Relaxed point defects in Sn4ZrInGaO13 (C2/m)

Each is one defect in a periodic cell, named by the atoms that it adds and removes. Nearby atoms may have rearranged, and its site needn't be the most stable one. Unless it was free, the lattice is the bulk crystal's, which may come from another functional.

Zr in place of one Ga atom (Ga5In6O78Sn24Zr7, charge +1), loosely relaxed in r2SCAN:
120
Lattice="0 9.6237 0 -12.798 4.8119 0.1329 3.6899 4.8119 12.2977" pbc="T T T"
Sn -12.782 14.437 0.155
O -8.795 6.6 0.404
O -8.797 12.648 0.404
O -8.797 9.624 0.456
O -1.895 3.205 0.936
O -1.895 6.42 0.936
O -1.883 9.624 0.946
Zr -8.568 4.811 1.232
O -12.12 6.427 1.247
O -12.118 9.624 1.227
O -12.121 12.82 1.247
Ga -8.529 8.1 1.444
Ga -8.531 11.147 1.446
Sn -3.048 4.812 1.537
Sn -3.049 8.023 1.54
Sn -3.049 11.225 1.54
O -4.297 3.207 2.027
O -6.747 4.812 2.03
O -4.297 6.417 2.027
O -4.293 9.624 2.028
O -6.779 8.024 2.055
O -6.779 11.223 2.055
O -9.816 8.02 2.785
O -9.817 11.227 2.786
O -9.841 14.436 2.756
In -11.405 6.432 3.223
Sn -5.965 6.434 3.206
In -11.373 9.622 3.196
Sn -5.982 9.624 3.187
In -11.405 12.817 3.223
Sn -5.965 12.813 3.206
O -2.266 4.813 3.417
O -2.259 8.02 3.418
O -2.259 11.229 3.418
O 0.217 3.224 3.634
O 0.218 6.399 3.633
O 0.218 9.624 3.624
O -7.792 6.4 4.116
O -7.792 12.847 4.115
O -7.779 9.624 4.155
O -5.342 4.812 4.296
O -5.327 8.029 4.304
O -5.328 11.219 4.304
Zr -1.556 3.209 4.583
Zr -1.556 6.415 4.583
Zr -1.557 9.625 4.582
Sn -8.986 8.019 4.774
Sn -8.986 11.228 4.775
Sn -8.975 14.435 4.814
O -10.225 6.407 5.045
O -10.226 12.84 5.045
O -10.227 9.624 5.057
O -3.374 6.42 5.7
O -3.364 9.624 5.712
O -3.374 12.828 5.7
O -0.959 4.813 5.785
O -0.947 8.021 5.778
O -0.946 11.228 5.779
Sn -4.555 14.436 6.247
Sn -4.553 8.024 6.253
Sn -4.554 11.224 6.253
O -8.172 7.996 6.618
O -8.172 11.252 6.619
O -8.162 14.436 6.646
O -5.751 6.418 6.765
O -5.759 9.624 6.752
O -5.751 12.829 6.766
O 1.115 6.418 7.367
O 1.117 9.625 7.365
O 1.116 12.832 7.367
Sn -0.133 4.813 7.631
Sn -0.132 8.022 7.632
Sn -0.131 11.228 7.632
Zr -7.623 9.624 7.794
Zr -7.586 12.835 7.865
Zr -7.586 16.036 7.865
O -1.339 6.421 8.24
O -3.797 8.033 8.204
O -3.797 11.215 8.204
O -1.339 12.828 8.24
O -3.76 14.436 8.166
O -1.337 9.625 8.251
O -9.362 9.625 8.785
O -9.353 12.83 8.805
O -9.352 16.045 8.805
O -6.883 8.059 8.993
O -6.883 11.19 8.993
O -6.872 14.436 9.001
In 2.236 6.415 9.24
In 2.239 9.626 9.234
In 2.236 12.835 9.24
Sn -3.086 6.414 9.27
Sn -3.082 9.624 9.295
Sn -3.086 12.834 9.27
O 0.693 4.812 9.644
O 0.699 8.019 9.645
O 0.699 11.23 9.645
O -2.299 8.014 10.414
O -2.299 11.234 10.414
O -4.824 12.849 10.354
O -2.301 14.436 10.402
O -4.825 16.024 10.354
O -4.759 9.625 10.542
Sn -6.069 7.986 10.823
Sn -6.068 11.263 10.823
Sn -6.059 14.436 10.873
Ga -0.541 8.016 11.038
Ga -0.541 11.229 11.038
Ga -0.55 14.435 11.037
O 3.074 6.401 11.179
O 3.012 9.624 11.191
O 3.075 12.849 11.179
O -7.235 12.841 11.439
O -7.235 16.031 11.438
O -7.072 9.625 11.65
O -0.288 6.413 11.953
O -0.305 9.623 11.957
O -0.289 12.833 11.953
Sn -9.107 12.835 12.423
Sn -9.108 16.037 12.422

Zr in place of one In atom (Ga6In5O78Sn24Zr7, charge +1), loosely relaxed in r2SCAN:
120
Lattice="0 9.6237 0 -12.798 4.8119 0.1329 3.6899 4.8119 12.2977" pbc="T T T"
Sn -12.794 4.812 0.133
O -8.807 6.417 0.495
O -8.797 9.623 0.482
O -8.808 12.829 0.496
O -1.884 3.214 0.938
O -1.884 6.412 0.939
O -1.894 9.625 0.935
O -12.148 6.425 1.254
O -12.118 9.623 1.271
O -12.148 12.821 1.255
Ga -8.538 4.811 1.398
Ga -8.551 8.022 1.4
Ga -8.551 11.223 1.401
Sn -3.058 4.813 1.526
Sn -3.054 8.021 1.525
Sn -3.054 11.229 1.524
O -4.293 3.208 2.018
O -6.792 4.812 2.039
O -4.293 6.417 2.018
O -4.293 9.625 2.023
O -6.807 8.022 2.051
O -6.808 11.225 2.052
O -9.818 8.056 2.784
O -9.819 11.19 2.784
O -9.789 14.436 2.79
In -11.333 6.397 3.186
Sn -6 6.416 3.162
Zr -11.413 9.622 3.219
Sn -6.001 9.624 3.166
Sn -6 12.831 3.163
In -11.332 12.851 3.185
O -2.23 4.812 3.402
O -2.226 8.009 3.396
O -2.226 11.24 3.395
O 0.274 3.249 3.638
O 0.273 6.374 3.635
O 0.244 9.623 3.62
O -7.767 6.414 4.183
O -7.765 9.624 4.207
O -7.766 12.834 4.185
O -5.327 4.812 4.27
O -5.327 8.019 4.269
O -5.327 11.229 4.269
Zr -1.598 3.199 4.597
Zr -1.598 6.422 4.597
Zr -1.538 9.624 4.56
Sn -8.951 8.014 4.805
Sn -8.95 11.234 4.805
Sn -8.968 14.435 4.803
O -10.224 6.424 5.047
O -10.231 9.624 5.013
O -10.224 12.822 5.047
O -3.375 6.412 5.678
O -3.365 9.625 5.67
O -3.375 12.838 5.679
O -0.938 4.813 5.758
O -0.931 8.013 5.755
O -0.931 11.236 5.755
Sn -4.568 8.027 6.22
Sn -4.567 11.222 6.22
Sn -4.585 14.437 6.227
O -5.758 6.423 6.748
O -8.181 8.022 6.666
O -8.181 11.225 6.667
O -5.757 12.825 6.748
O -8.174 14.435 6.66
O -5.757 9.624 6.75
O 1.112 6.415 7.357
O 1.116 9.625 7.356
O 1.113 12.835 7.357
Sn -0.14 4.812 7.63
Sn -0.134 8.022 7.625
Sn -0.134 11.228 7.625
Zr -7.578 9.623 7.885
Zr -7.582 12.831 7.88
Zr -7.583 16.039 7.88
O -1.35 6.419 8.214
O -3.784 8.021 8.156
O -1.349 9.625 8.213
O -3.785 11.228 8.156
O -1.35 12.83 8.214
O -3.787 14.437 8.157
O -9.353 9.625 8.813
O -9.352 12.835 8.822
O -9.353 16.039 8.822
O -6.863 8.018 9.032
O -6.864 11.23 9.032
O -6.86 14.436 9.027
In 2.235 6.416 9.229
In 2.233 9.625 9.234
In 2.235 12.835 9.23
Sn -3.101 6.418 9.257
Sn -3.101 9.625 9.256
Sn -3.101 12.831 9.257
O 0.688 4.813 9.634
O 0.692 8.021 9.635
O 0.692 11.228 9.635
O -2.302 8.021 10.377
O -4.799 9.624 10.419
O -2.302 11.228 10.377
O -4.801 12.83 10.413
O -2.301 14.437 10.375
O -4.8 16.042 10.414
Sn -6.042 8.02 10.9
Sn -6.042 11.227 10.9
Sn -6.036 14.436 10.893
Ga -0.558 8.022 11.023
Ga -0.558 11.23 11.023
Ga -0.557 14.437 11.026
O 3.033 6.408 11.183
O 3.047 9.624 11.195
O 3.033 12.84 11.183
O -7.201 9.623 11.51
O -7.2 12.835 11.508
O -7.2 16.035 11.509
O -0.299 6.419 11.94
O -0.297 9.626 11.939
O -0.298 12.832 11.94
Sn -9.106 12.821 12.407
Sn -9.106 16.051 12.407

Sn in place of one O atom (Ga6In6O77Sn25Zr6, charge +2), loosely relaxed in r2SCAN:
120
Lattice="0 9.6237 0 -12.798 4.8119 0.1329 3.6899 4.8119 12.2977" pbc="T T T"
Sn -12.779 8.021 0.142
Sn -0.093 9.624 0.059
Sn -12.779 11.228 0.142
Ga -6.697 4.796 0.195
O -8.782 6.428 0.464
O -8.821 9.625 0.537
O -8.775 12.824 0.464
O -1.876 3.188 0.975
O -1.876 6.436 0.974
O -1.934 9.624 0.985
O -12.097 9.624 1.235
O -12.075 6.389 1.282
O -12.076 12.859 1.281
Sn -9.703 4.813 1.412
Ga -8.568 8.016 1.441
Ga -8.568 11.233 1.443
Sn -3.033 4.812 1.542
Sn -3.103 8.009 1.558
Sn -3.103 11.238 1.558
O -4.333 3.227 2.012
O -4.333 6.397 2.012
O -4.343 9.623 2.025
O -6.832 8.003 2.089
O -6.831 11.243 2.089
O -6.841 4.81 2.178
O -9.849 7.965 2.815
O -9.85 11.285 2.815
Sn -6.02 6.404 3.221
In -11.362 9.624 3.192
Sn -6.034 9.623 3.186
Sn -6.02 12.842 3.223
In -11.556 6.488 3.345
In -11.558 12.76 3.345
O -2.333 4.812 3.445
O -2.307 8.018 3.433
O -2.307 11.228 3.433
O 0.143 3.296 3.647
O 0.143 6.327 3.647
O 0.153 9.624 3.611
O -7.816 6.394 4.233
O -7.806 9.624 4.204
O -7.816 12.851 4.234
O -5.359 4.811 4.348
O -5.368 8.019 4.301
O -5.368 11.225 4.302
Zr -1.635 3.219 4.612
Zr -1.636 6.404 4.612
Zr -1.649 9.623 4.608
Sn -9.005 8.014 4.811
Sn -9.005 11.232 4.812
O -10.258 6.347 5.018
O -10.259 12.899 5.018
Sn -8.924 14.435 4.964
O -10.254 9.623 5.063
O -3.42 6.424 5.725
O -3.416 9.623 5.726
O -3.421 12.822 5.725
O -1.009 4.811 5.796
O -0.941 8.022 5.75
O -0.942 11.225 5.751
Sn -4.62 8.017 6.249
Sn -4.619 11.229 6.249
Sn -4.603 14.435 6.268
O -8.228 7.981 6.676
O -8.228 11.265 6.677
O -5.797 6.416 6.797
O -5.807 9.623 6.76
O -5.796 12.829 6.797
O -8.201 14.434 6.783
O 1.14 6.413 7.346
O 1.14 12.834 7.345
O 1.145 9.623 7.353
Sn -0.117 4.812 7.609
Sn -0.109 8.016 7.596
Sn -0.109 11.23 7.596
Zr -7.652 9.622 7.825
Zr -7.58 12.822 7.96
Zr -7.581 16.047 7.959
O -1.321 6.418 8.203
O -3.808 8.015 8.17
O -1.32 9.623 8.184
O -3.807 11.234 8.17
O -1.321 12.828 8.205
O -3.783 14.436 8.167
O -9.368 9.623 8.844
O -9.348 12.822 8.883
O -9.348 16.048 8.882
O -6.896 8.072 9.052
O -6.896 11.173 9.053
O -6.853 14.435 9.078
Sn -3.069 6.408 9.236
Sn -3.07 9.624 9.197
Sn -3.069 12.841 9.238
In 2.225 6.411 9.254
In 2.237 9.623 9.255
In 2.224 12.835 9.253
O 0.698 4.811 9.639
O 0.713 8.015 9.616
O 0.713 11.232 9.616
O -2.258 8.006 10.33
O -2.261 11.242 10.332
O -4.784 9.625 10.387
O -4.77 12.849 10.413
O -2.285 14.436 10.369
O -4.77 16.025 10.412
Sn -5.997 7.992 10.843
Sn -5.997 11.257 10.844
Sn -6.024 14.437 10.94
Ga -0.512 8.014 11.008
Ga -0.514 11.238 11.007
Ga -0.551 14.437 11.03
O 3.06 6.403 11.218
O 3.034 9.624 11.214
O 3.061 12.845 11.217
O -7.185 12.816 11.503
O -7.183 16.058 11.505
O -7.056 9.624 11.747
O -0.285 6.419 11.943
O -0.206 9.626 11.916
O -0.285 12.832 11.943

Sn in place of one O atom (Ga6In6O77Sn25Zr6, charge +4), loosely relaxed in r2SCAN:
120
Lattice="0 9.6237 0 -12.798 4.8119 0.1329 3.6899 4.8119 12.2977" pbc="T T T"
Sn -12.754 14.434 0.227
O -8.832 6.412 0.537
O -8.841 9.621 0.497
O -8.832 12.83 0.538
O -1.869 3.201 0.895
O -1.869 6.419 0.895
O -1.87 9.622 0.94
O -12.159 9.621 1.171
O -12.137 6.459 1.288
O -12.138 12.785 1.288
Ga -8.536 8.025 1.383
Ga -8.533 11.216 1.383
Ga -8.526 4.809 1.451
Sn -3.007 4.81 1.489
Sn -3.015 8.014 1.516
Sn -3.015 11.23 1.516
O -4.245 3.207 1.985
O -6.745 4.81 1.996
O -4.246 6.413 1.984
O -4.265 9.622 1.997
O -6.818 8.025 2.094
O -6.815 11.219 2.091
O -9.793 14.435 2.846
O -9.752 8.095 2.862
O -9.751 11.15 2.862
In -11.363 9.623 3.033
Sn -5.919 6.391 3.12
Sn -5.946 9.622 3.145
Sn -5.92 12.853 3.12
In -11.35 6.431 3.244
In -11.349 12.814 3.242
O -2.16 4.811 3.364
O -2.194 7.997 3.389
O -2.193 11.248 3.389
O 0.281 9.622 3.67
O 0.377 3.278 3.793
O 0.377 6.344 3.791
O -5.235 4.81 4.235
O -7.662 6.296 4.176
O -7.783 9.623 4.225
O -7.664 12.947 4.173
O -5.357 8.016 4.278
O -5.356 11.229 4.277
Zr -1.536 9.623 4.54
Zr -1.528 3.218 4.567
Zr -1.527 6.403 4.566
Sn -8.719 7.89 4.691
Sn -8.722 11.355 4.693
Sn -8.984 14.434 4.836
O -10.142 6.482 5.089
O -10.144 12.763 5.089
O -3.349 6.406 5.679
O -3.365 9.623 5.666
O -3.349 12.84 5.679
O -0.983 4.811 5.843
O -0.929 8.016 5.764
O -0.929 11.229 5.764
Sn -4.527 8.003 6.208
Sn -4.528 11.243 6.208
Sn -4.57 14.435 6.215
Sn -10.525 9.619 6.545
O -8.201 8.067 6.632
O -8.196 11.181 6.633
O -5.748 9.623 6.729
O -8.194 14.434 6.687
O -5.769 6.427 6.756
O -5.767 12.819 6.757
O 1.043 3.375 7.33
O 1.043 6.244 7.33
O 1.106 9.623 7.328
Sn -0.174 8.048 7.611
Sn -0.174 11.196 7.611
Sn -0.477 4.811 7.799
Zr -7.411 9.623 7.877
Zr -7.598 12.834 7.888
Zr -7.599 16.034 7.888
O -3.831 8.03 8.177
O -1.369 9.622 8.24
O -3.831 11.215 8.177
O -3.752 14.435 8.157
O -1.408 6.514 8.262
O -1.408 12.731 8.261
O -9.582 9.621 8.426
O -9.418 12.764 8.753
O -9.418 16.104 8.753
O -6.924 14.436 9.038
O -6.928 8.034 9.061
O -6.928 11.21 9.062
In 2.25 9.622 9.183
Sn -3.177 6.437 9.299
In 2.17 6.415 9.34
Sn -3.13 9.622 9.284
Sn -3.177 12.808 9.299
In 2.169 12.828 9.342
O 0.662 7.989 9.578
O 0.662 11.253 9.578
O 0.618 4.809 9.654
O -2.301 14.434 10.343
O -2.342 8.022 10.409
O -4.845 9.622 10.421
O -2.343 11.222 10.408
O -4.853 12.833 10.439
O -4.852 16.035 10.441
Sn -6.065 8.025 10.945
Sn -6.065 11.218 10.944
Sn -6.095 14.434 10.912
Ga -0.584 8.018 11.014
Ga -0.584 11.221 11.013
O 3.032 9.622 11.126
Ga -0.605 14.432 11.104
O 3.082 6.356 11.182
O 3.082 12.887 11.182
O -7.215 9.621 11.539
O -7.229 12.822 11.494
O -7.229 16.046 11.494
O -0.283 6.426 11.937
O -0.26 9.62 11.897
O -0.283 12.814 11.936
Sn -9.118 12.821 12.381
Sn -9.118 16.046 12.382

Sn in place of one O atom (Ga6In6O77Sn25Zr6, charge +6), loosely relaxed in r2SCAN:
120
Lattice="0 9.6237 0 -12.798 4.8119 0.1329 3.6899 4.8119 12.2977" pbc="T T T"
Sn -12.743 14.436 0.231
O -8.801 6.406 0.528
O -8.8 12.843 0.529
O -8.906 9.624 0.565
O -1.882 3.197 0.839
O -1.883 6.428 0.839
O -1.881 9.624 0.888
O -12.311 9.624 1.189
Ga -8.496 4.813 1.448
Sn -2.985 4.812 1.42
O -12.187 6.496 1.357
Ga -8.463 8.005 1.353
Ga -8.462 11.244 1.353
O -12.187 12.752 1.356
Sn -3.007 8.017 1.471
Sn -3.006 11.231 1.471
O -4.177 3.219 2.034
O -6.7 4.812 1.97
O -4.176 6.405 2.035
O -4.224 9.624 2.018
O -6.761 8.034 2.071
O -6.761 11.214 2.072
In -11.112 9.624 2.75
O -9.686 8.044 2.853
O -9.686 11.204 2.853
O -9.763 14.435 2.854
Sn -5.888 6.386 3.1
Sn -5.923 9.624 3.14
Sn -5.888 12.863 3.1
O -2.047 4.812 3.315
In -11.289 6.435 3.26
O -2.118 8 3.337
O -2.118 11.249 3.337
In -11.29 12.813 3.261
O 0.341 9.624 3.706
O 0.67 3.486 4.08
O 0.667 6.139 4.079
O -7.629 6.271 4.139
O -7.629 12.977 4.14
O -5.202 4.812 4.233
O -7.843 9.623 4.211
O -5.367 8.017 4.278
O -5.367 11.23 4.278
Zr -1.712 3.188 4.549
Zr -1.712 6.436 4.548
Zr -1.494 9.625 4.547
Sn -8.639 7.847 4.725
Sn -8.637 11.4 4.725
Sn -8.949 14.435 4.847
O -10.106 6.489 5.097
O -10.106 12.757 5.097
Sn 0.977 4.814 5.644
O -3.379 6.414 5.639
O -3.351 9.625 5.633
O -3.379 12.835 5.64
O -0.905 7.965 5.689
O -0.904 11.284 5.689
O -1.032 4.813 5.906
Sn -4.585 8.043 6.223
Sn -4.585 11.205 6.224
Sn -4.636 14.436 6.229
O -8.169 8.045 6.635
O -8.168 11.204 6.635
O -5.762 6.435 6.748
O -5.789 9.624 6.719
O -5.762 12.813 6.748
O -8.141 14.436 6.676
O 0.965 3.449 7.219
O 0.964 6.178 7.218
O 1.098 9.625 7.276
Sn -0.172 8.044 7.561
Sn -0.172 11.205 7.561
Zr -7.546 9.624 7.918
Zr -7.585 12.832 7.908
Zr -7.585 16.04 7.908
Sn -0.569 4.812 8.055
O -3.755 14.436 8.129
O -1.464 6.564 8.189
O -3.853 8.039 8.16
O -1.378 9.625 8.168
O -3.853 11.21 8.16
O -1.465 12.685 8.189
O -9.442 9.625 8.646
O -9.418 12.795 8.721
O -9.418 16.078 8.72
O -6.905 8.02 9.069
O -6.904 11.228 9.068
O -6.896 14.436 9.05
In 2.246 6.389 9.249
In 2.23 9.625 9.152
In 2.247 12.861 9.248
Sn -3.206 6.456 9.28
Sn -3.128 9.624 9.263
Sn -3.206 12.793 9.28
O 0.671 7.939 9.513
O 0.671 11.311 9.513
O 0.657 4.813 9.698
O -2.175 14.436 10.183
O -2.337 8.026 10.372
O -4.832 9.624 10.421
O -2.337 11.223 10.372
O -4.824 12.851 10.485
O -4.823 16.021 10.486
Sn -6.055 8.033 10.943
Sn -6.055 11.215 10.942
Sn -6.096 14.436 10.926
Ga -0.575 8.018 10.956
Ga -0.575 11.232 10.956
O 3.041 9.624 11.084
O 3.091 6.351 11.173
O 3.092 12.897 11.172
Ga -0.572 14.436 11.15
O -7.213 12.823 11.536
O -7.213 16.048 11.537
O -7.19 9.624 11.598
O -0.247 9.625 11.839
O -0.332 6.448 11.943
O -0.333 12.801 11.944
Sn -9.136 12.81 12.33
Sn -9.136 16.061 12.33

Sn in place of one O atom (Ga6In6O77Sn25Zr6, charge -2), loosely relaxed in r2SCAN:
120
Lattice="0 9.6237 0 -12.798 4.8119 0.1329 3.6899 4.8119 12.2977" pbc="T T T"
Sn -0.007 9.629 0.024
O -8.328 6.615 0.128
O -8.398 12.669 0.184
O -8.733 9.627 0.423
Ga -7.889 4.836 0.759
O -1.969 3.238 0.874
O -1.958 6.393 0.893
O -1.947 9.619 0.883
O -12.174 9.621 1.237
O -12.407 6.461 1.318
O -12.326 12.799 1.31
Ga -8.481 8.018 1.362
Ga -8.489 11.227 1.37
Sn -3.122 4.812 1.541
Sn -3.06 8.022 1.527
Sn -3.05 11.227 1.524
O -6.426 4.809 1.896
O -4.287 9.627 2.021
O -4.276 3.17 2.058
O -4.28 6.452 2.053
O -6.745 8.034 2.061
O -6.753 11.21 2.065
Sn -9.783 4.872 2.256
O -9.7 8.106 2.758
O -9.72 11.167 2.765
In -11.275 9.623 3.145
Sn -5.982 6.432 3.2
Sn -5.977 9.621 3.195
Sn -5.985 12.81 3.199
O -2.307 4.811 3.421
In -11.544 6.461 3.358
O -2.253 8.02 3.409
O -2.235 11.227 3.401
In -11.472 12.786 3.367
O 0.19 3.319 3.676
O 0.202 6.326 3.664
O 0.155 9.605 3.878
O -5.318 4.808 4.29
O -7.649 6.491 4.315
O -5.242 8.038 4.282
O -7.68 9.614 4.295
O -5.237 11.206 4.28
O -7.636 12.73 4.339
Zr -1.596 3.22 4.582
Zr -1.58 6.407 4.572
Zr -1.649 9.622 4.617
Sn -8.946 8.017 4.787
Sn -8.936 11.201 4.799
Sn -9.006 14.409 4.843
O -10.2 9.612 5.053
O -10.233 6.51 5.191
O -10.223 12.698 5.22
O -3.396 6.421 5.695
O -3.398 12.823 5.702
O -1.021 4.814 5.812
O -1.011 7.987 5.805
O -3.392 9.625 5.786
O -1.008 11.258 5.802
Sn -4.596 8.014 6.247
Sn -4.602 11.229 6.249
Sn -4.574 14.437 6.227
O -8.175 8.019 6.696
O -8.173 11.217 6.703
O -8.19 14.433 6.692
O -5.76 6.406 6.797
O -5.779 9.621 6.779
O -5.756 12.841 6.805
O 1.102 9.622 7.349
O 1.087 6.402 7.37
O 1.091 12.844 7.37
Sn -0.171 4.811 7.639
Sn -0.142 8.015 7.619
Sn -0.14 11.231 7.617
Zr -7.621 9.617 7.865
Zr -7.602 12.823 7.882
Zr -7.605 16.04 7.88
O -3.722 14.438 8.115
O -3.794 8.025 8.171
O -1.339 9.623 8.229
O -3.795 11.219 8.17
O -1.35 6.427 8.262
O -1.35 12.82 8.259
O -9.393 9.623 8.797
O -9.383 12.821 8.808
O -9.387 16.05 8.803
O -6.886 8.028 9.046
O -6.885 11.209 9.044
O -6.968 14.437 9.07
In 2.213 6.41 9.231
Sn -3.092 9.623 9.242
In 2.232 9.623 9.215
In 2.212 12.838 9.237
Sn -3.119 6.411 9.258
Sn -3.12 12.837 9.254
O 0.653 4.813 9.644
O 0.679 8.029 9.634
O 0.676 11.217 9.632
O -4.894 12.886 10.221
O -4.877 15.994 10.255
O -2.314 8.024 10.384
O -2.315 11.224 10.38
O -2.334 14.434 10.399
O -4.753 9.622 10.466
Sn -6.032 7.998 10.877
Sn -6.024 11.252 10.87
Sn -6.073 14.436 10.905
Ga -0.564 8.019 11.024
Ga -0.567 11.233 11.021
Ga -0.586 14.437 11.038
O 3.037 6.405 11.149
O 3.031 9.629 11.158
O 3.028 12.85 11.159
O -7.168 9.628 11.54
O -7.188 12.807 11.57
O -7.192 16.058 11.559
O -0.333 6.42 11.939
O -0.371 9.627 11.943
O -0.335 12.829 11.94
Sn 3.646 8.021 12.288
Sn 3.651 11.23 12.294

Sn in place of one O atom (Ga6In6O77Sn25Zr6, charge -4), loosely relaxed in r2SCAN:
120
Lattice="0 9.6237 0 -12.798 4.8119 0.1329 3.6899 4.8119 12.2977" pbc="T T T"
Sn -0.034 9.624 0.021
O -8.322 6.605 0.123
O -8.319 12.632 0.118
O -8.72 9.62 0.408
Ga -7.884 4.805 0.75
O -2 3.241 0.842
O -2.003 6.378 0.836
O -1.989 9.624 0.83
O 0.317 1.647 1.197
O 0.295 7.977 1.202
O -12.219 9.624 1.256
Ga -8.49 8.009 1.355
Ga -8.49 11.23 1.354
Sn -3.145 4.81 1.53
Sn -3.065 8.02 1.512
Sn -3.069 11.226 1.513
O -6.43 4.811 1.91
O -4.294 9.622 2.038
O -4.28 3.167 2.083
O -4.279 6.455 2.083
O -6.753 8.037 2.063
O -6.751 11.207 2.061
Sn -9.786 4.805 2.215
O -9.699 8.146 2.766
O -9.696 11.093 2.765
In -11.284 9.622 3.15
Sn -5.996 6.434 3.205
Sn -5.993 9.624 3.191
Sn -5.997 12.814 3.204
In -11.479 6.47 3.323
In -11.485 12.773 3.32
O -2.286 4.811 3.397
O -2.223 8.024 3.384
O -2.228 11.22 3.385
O 0.207 3.294 3.683
O 0.206 6.325 3.684
O 0.192 9.624 3.918
O -5.337 4.813 4.308
O -7.65 6.517 4.329
O -5.263 8.043 4.291
O -7.688 9.624 4.301
O -5.264 11.206 4.291
O -7.653 12.731 4.324
Zr -1.588 3.217 4.56
Zr -1.589 6.407 4.562
Zr -1.623 9.624 4.598
Sn -8.949 8.037 4.793
Sn -8.952 11.213 4.793
Sn -9.032 14.438 4.816
O -10.211 9.623 5.068
O -10.236 6.549 5.226
O -10.239 12.701 5.223
O -3.408 6.422 5.664
O -3.394 9.623 5.747
O -3.408 12.828 5.663
O -1.034 4.812 5.802
O -1.033 7.98 5.803
O -1.032 11.268 5.803
Sn -4.596 8.02 6.237
Sn -4.595 11.23 6.237
Sn -4.578 14.437 6.222
O -8.164 8.039 6.685
O -8.164 11.212 6.685
O -8.187 14.436 6.664
O -5.755 6.409 6.811
O -5.769 9.624 6.799
O -5.755 12.841 6.811
O 1.095 9.626 7.334
O 1.082 6.401 7.357
O 1.081 12.849 7.359
Sn -0.18 4.814 7.632
Sn -0.144 8.016 7.609
Sn -0.147 11.235 7.611
Zr -7.617 9.625 7.877
Zr -7.618 12.83 7.855
Zr -7.619 16.043 7.853
O -3.782 8.02 8.137
O -3.782 11.225 8.137
O -3.71 14.435 8.088
O -1.34 9.625 8.222
O -1.35 6.427 8.262
O -1.35 12.825 8.263
O -9.413 9.625 8.76
O -9.409 12.822 8.761
O -9.41 16.051 8.759
O -6.93 8.023 9.046
O -6.928 11.227 9.047
O -7.018 14.438 9.063
In 2.205 6.411 9.224
Sn -3.104 9.624 9.231
In 2.224 9.624 9.205
In 2.205 12.838 9.224
Sn -3.132 6.41 9.254
Sn -3.133 12.837 9.255
O 0.654 4.812 9.644
O 0.673 8.031 9.631
O 0.673 11.217 9.631
O -4.925 12.887 10.203
O -4.927 15.983 10.2
O -2.336 8.022 10.375
O -4.798 9.623 10.407
O -2.336 11.227 10.376
O -2.356 14.438 10.4
Sn -6.043 7.995 10.875
Sn -6.044 11.251 10.878
Sn -6.1 14.435 10.902
Ga -0.586 8.017 11.014
Ga -0.586 11.229 11.016
Ga -0.602 14.436 11.033
O 3.042 6.407 11.126
O 3.046 9.624 11.131
O 3.046 12.838 11.124
O -7.199 9.621 11.528
O -7.204 12.81 11.591
O -7.203 16.062 11.594
O -0.368 6.42 11.939
O -0.413 9.622 11.945
O -0.369 12.828 11.939
Sn 3.624 8.02 12.288
Sn 3.624 11.226 12.289
